Relaxed structures: I41/amd YSi2(001) on Pm-3m FeNi3(100)

4 cells of YSi2(001) on 5 of FeNi3(100), with [100] along [012]; the film is strained by −0.9% and −0.9% in the plane and +1.3% along its normal. The learned potential PET-MAD placed the film on the substrate, for up to three pairs of terminations. DFT then relaxed up to 6 Å on each side of the interface, with the rest of the substrate held and the rest of the film rigid, and the same atoms of each slab alone.

The interface (20 Fe, 60 Ni, 32 Si and 16 Y atoms), relaxed in r2SCAN+rVV10:
128
Lattice="3.5046 7.0092 0 -7.0092 3.5046 0 0 0 40.32" pbc="T T F"
Ni -3.505 1.752 6.698
Ni 0 1.752 6.698
Ni -5.257 3.505 6.698
Ni -1.752 3.505 6.698
Ni 1.752 3.505 6.698
Ni -3.505 5.257 6.698
Ni 0 5.257 6.698
Ni -1.752 7.009 6.698
Ni 1.752 7.009 6.698
Ni -3.505 8.761 6.698
Fe 0 0 8.451
Ni -1.752 1.752 8.451
Fe -3.505 3.505 8.451
Fe 0 3.505 8.451
Ni -5.257 5.257 8.451
Ni -1.752 5.257 8.451
Ni 1.752 5.257 8.451
Fe -3.505 7.009 8.451
Fe 0 7.009 8.451
Ni -1.752 8.761 8.451
Ni -3.505 1.752 10.203
Ni 0 1.752 10.203
Ni -5.257 3.505 10.203
Ni -1.752 3.505 10.203
Ni 1.752 3.505 10.203
Ni -3.505 5.257 10.203
Ni 0 5.257 10.203
Ni -1.752 7.009 10.203
Ni 1.752 7.009 10.203
Ni -3.505 8.761 10.203
Fe 0 0 11.955
Ni -1.752 1.752 11.955
Fe -3.505 3.505 11.955
Fe 0 3.505 11.955
Ni -5.257 5.257 11.955
Ni -1.752 5.257 11.955
Ni 1.752 5.257 11.955
Fe -3.505 7.009 11.955
Fe 0 7.009 11.955
Ni -1.752 8.761 11.955
Ni -3.505 1.752 13.707
Ni 0 1.752 13.707
Ni -5.257 3.505 13.707
Ni -1.752 3.505 13.707
Ni 1.752 3.505 13.707
Ni -3.505 5.257 13.707
Ni 0 5.257 13.707
Ni -1.752 7.009 13.707
Ni 1.752 7.009 13.707
Ni -3.505 8.761 13.707
Ni -1.755 1.754 15.449
Fe 0 3.505 15.432
Ni 1.755 5.255 15.45
Fe -7 3.507 15.454
Fe -3.505 3.506 15.455
Ni -5.254 5.244 15.459
Ni -1.755 5.27 15.459
Fe -3.504 7.008 15.455
Fe -0.009 7.006 15.455
Ni -1.752 8.761 15.45
Ni -0.002 1.753 17.197
Ni -5.246 3.484 17.227
Ni -1.714 3.523 17.168
Ni 1.715 3.486 17.168
Ni -3.504 5.257 17.209
Ni 0.003 5.256 17.197
Ni -1.763 7.03 17.227
Ni 1.752 7.009 17.176
Ni -3.484 8.765 17.186
Ni -0.021 8.758 17.186
Ni -1.799 1.756 18.882
Fe -3.333 3.518 18.902
Ni 1.799 5.253 18.882
Fe 3.469 6.946 18.929
Fe -3.676 6.996 18.903
Fe 0.037 7.073 18.929
Fe 0.001 3.504 19.032
Ni -5.308 5.237 18.969
Ni -1.7 5.276 18.969
Ni -1.752 8.761 19.121
Si -0.39 1.639 20.535
Si -4.928 3.584 20.495
Si 0.389 5.368 20.534
Si -2.079 6.928 20.495
Y -1.847 4.22 21.799
Y -5.162 6.29 21.802
Y 0.107 8.031 21.862
Y -3.61 9.489 21.857
Si -4.479 3.547 22.824
Si -2.528 6.965 22.824
Si -0.778 1.715 22.864
Si 0.78 5.292 22.862
Si 0.002 3.504 24.183
Si -3.501 5.255 24.165
Si 1.756 7.007 24.196
Si -1.75 8.76 24.187
Y -2.625 2.63 25.416
Y -6.12 4.385 25.405
Y -0.881 6.129 25.405
Y -4.375 7.883 25.415
Si 0.004 3.504 26.6
Si -3.5 5.256 26.6
Si 1.756 7.008 26.6
Si -1.748 8.761 26.6
Si -1.746 4.386 27.884
Si -5.25 6.138 27.884
Si 0.007 7.89 27.884
Si -3.498 9.643 27.884
Y -0.871 1.756 29.005
Y -4.375 3.509 29.005
Y 0.882 5.261 29.005
Y -2.623 7.013 29.005
Si -1.744 4.381 30.203
Si -5.249 6.134 30.203
Si 0.008 7.886 30.203
Si -3.496 9.638 30.203
Si -2.63 2.634 31.472
Si -6.134 4.386 31.472
Si -0.877 6.138 31.472
Si -4.382 7.89 31.472
Y 0.002 3.506 32.66
Y -3.502 5.258 32.66
Y 1.755 7.01 32.66
Y -1.75 8.763 32.66
Si -2.629 2.626 33.766
Si -6.133 4.378 33.766
Si -0.876 6.13 33.766
Si -4.381 7.883 33.766

The strained slab of I41/amd YSi2(001) alone (32 Si and 16 Y atoms), relaxed in r2SCAN+rVV10:
48
Lattice="3.5046 7.0092 0 -7.0092 3.5046 0 0 0 26.88" pbc="T T F"
Si -0.873 1.752 6.89
Si -4.378 3.504 6.89
Si 0.879 5.256 6.89
Si -2.625 7.008 6.89
Y -1.751 4.381 7.993
Y -5.255 6.134 7.992
Y 0.002 7.886 7.993
Y -3.503 9.638 7.992
Si -0.876 1.754 9.163
Si -4.381 3.507 9.163
Si 0.876 5.259 9.163
Si -2.628 7.011 9.163
Si 0.008 3.504 10.463
Si -3.497 5.256 10.463
Si 1.76 7.008 10.463
Si -1.745 8.761 10.463
Y -2.62 2.629 11.678
Y -6.125 4.381 11.677
Y -0.868 6.134 11.677
Y -4.373 7.886 11.678
Si 0.008 3.505 12.793
Si -3.497 5.257 12.793
Si 1.76 7.009 12.793
Si -1.745 8.762 12.793
Si -1.742 4.387 14.077
Si -5.247 6.139 14.077
Si 0.01 7.892 14.077
Si -3.495 9.644 14.077
Y -0.867 1.757 15.197
Y -4.372 3.51 15.197
Y 0.885 5.262 15.197
Y -2.619 7.014 15.197
Si -1.741 4.383 16.396
Si -5.245 6.135 16.396
Si 0.012 7.887 16.396
Si -3.493 9.639 16.396
Si -2.626 2.635 17.665
Si -6.131 4.387 17.665
Si -0.874 6.139 17.665
Si -4.379 7.891 17.665
Y 0.006 3.507 18.853
Y -3.499 5.259 18.853
Y 1.758 7.011 18.853
Y -1.747 8.764 18.853
Si -2.625 2.627 19.959
Si -6.13 4.379 19.959
Si -0.873 6.131 19.959
Si -4.378 7.884 19.959

The interface (20 Fe, 60 Ni, 32 Si and 16 Y atoms), relaxed in r2SCAN+rVV10:
128
Lattice="3.5046 7.0092 0 -7.0092 3.5046 0 0 0 40.32" pbc="T T F"
Fe 0 0 6.752
Ni -1.752 1.752 6.752
Fe -3.505 3.505 6.752
Fe 0 3.505 6.752
Ni -5.257 5.257 6.752
Ni -1.752 5.257 6.752
Ni 1.752 5.257 6.752
Fe -3.505 7.009 6.752
Fe 0 7.009 6.752
Ni -1.752 8.761 6.752
Ni -3.505 1.752 8.504
Ni 0 1.752 8.504
Ni -5.257 3.505 8.504
Ni -1.752 3.505 8.504
Ni 1.752 3.505 8.504
Ni -3.505 5.257 8.504
Ni 0 5.257 8.504
Ni -1.752 7.009 8.504
Ni 1.752 7.009 8.504
Ni -3.505 8.761 8.504
Fe 0 0 10.256
Ni -1.752 1.752 10.256
Fe -3.505 3.505 10.256
Fe 0 3.505 10.256
Ni -5.257 5.257 10.256
Ni -1.752 5.257 10.256
Ni 1.752 5.257 10.256
Fe -3.505 7.009 10.256
Fe 0 7.009 10.256
Ni -1.752 8.761 10.256
Ni -3.505 1.752 12.008
Ni 0 1.752 12.008
Ni -5.257 3.505 12.008
Ni -1.752 3.505 12.008
Ni 1.752 3.505 12.008
Ni -3.505 5.257 12.008
Ni 0 5.257 12.008
Ni -1.752 7.009 12.008
Ni 1.752 7.009 12.008
Ni -3.505 8.761 12.008
Fe 0 0 13.761
Ni -1.752 1.752 13.761
Fe -3.505 3.505 13.761
Fe 0 3.505 13.761
Ni -5.257 5.257 13.761
Ni -1.752 5.257 13.761
Ni 1.752 5.257 13.761
Fe -3.505 7.009 13.761
Fe 0 7.009 13.761
Ni -1.752 8.761 13.761
Ni 0.001 1.759 15.511
Ni -5.257 3.505 15.495
Ni -1.754 3.506 15.507
Ni 1.746 3.499 15.512
Ni -3.504 5.26 15.508
Ni 0 5.257 15.49
Ni -1.746 7.014 15.512
Ni 1.754 7.008 15.507
Ni -3.505 8.759 15.508
Ni 0 8.755 15.511
Fe -6.978 3.501 17.243
Fe -3.534 3.508 17.244
Ni 1.724 5.25 17.238
Ni -1.722 5.264 17.238
Ni -1.752 1.752 17.252
Fe -0.015 3.517 17.282
Ni -5.259 5.248 17.261
Fe -3.504 7.009 17.26
Fe 0.016 6.997 17.282
Ni -1.75 8.771 17.261
Ni 0.009 1.725 19.016
Ni -3.512 1.779 19.015
Ni -1.855 3.512 18.962
Ni 1.742 3.537 19.002
Ni -3.41 5.268 18.96
Ni -1.741 6.977 19.003
Ni 1.857 7.002 18.961
Ni -3.597 8.751 18.961
Ni -5.256 3.504 19.124
Ni 0.001 5.256 19.157
Si -0.299 3.413 20.44
Si -4.994 5.343 20.41
Si 0.302 7.101 20.438
Si -2.013 8.675 20.412
Y 1.891 4.574 21.721
Y -1.882 5.936 21.72
Y -0.13 0.704 21.775
Y -3.365 2.797 21.774
Si -0.747 3.464 22.782
Si -4.501 5.301 22.756
Si 0.756 7.048 22.779
Si -2.499 8.715 22.759
Si -1.745 1.749 24.12
Si -5.249 3.503 24.124
Si 0.008 5.256 24.129
Si -3.498 7.006 24.1
Y 0.888 2.626 25.348
Y -0.871 7.885 25.348
Y -2.623 4.379 25.358
Y 2.641 6.131 25.359
Si -1.744 1.749 26.534
Si -5.248 3.501 26.534
Si 0.009 5.254 26.534
Si -3.496 7.006 26.534
Si 0.011 0.879 27.819
Si -3.493 2.631 27.819
Si 1.764 4.384 27.819
Si -1.741 6.136 27.819
Y -0.866 3.506 28.939
Y -4.37 5.259 28.939
Y 0.886 7.011 28.939
Y -2.618 8.763 28.939
Si 0.013 0.875 30.137
Si -3.492 2.627 30.137
Si 1.765 4.379 30.137
Si -1.739 6.132 30.137
Si 0.879 2.631 31.407
Si -2.625 4.384 31.407
Si 2.632 6.136 31.407
Si -0.873 7.888 31.407
Y -1.745 1.751 32.594
Y -5.25 3.503 32.594
Y 0.007 5.256 32.594
Y -3.498 7.008 32.594
Si 0.881 2.623 33.7
Si -2.624 4.376 33.7
Si 2.633 6.128 33.7
Si -0.872 7.88 33.7
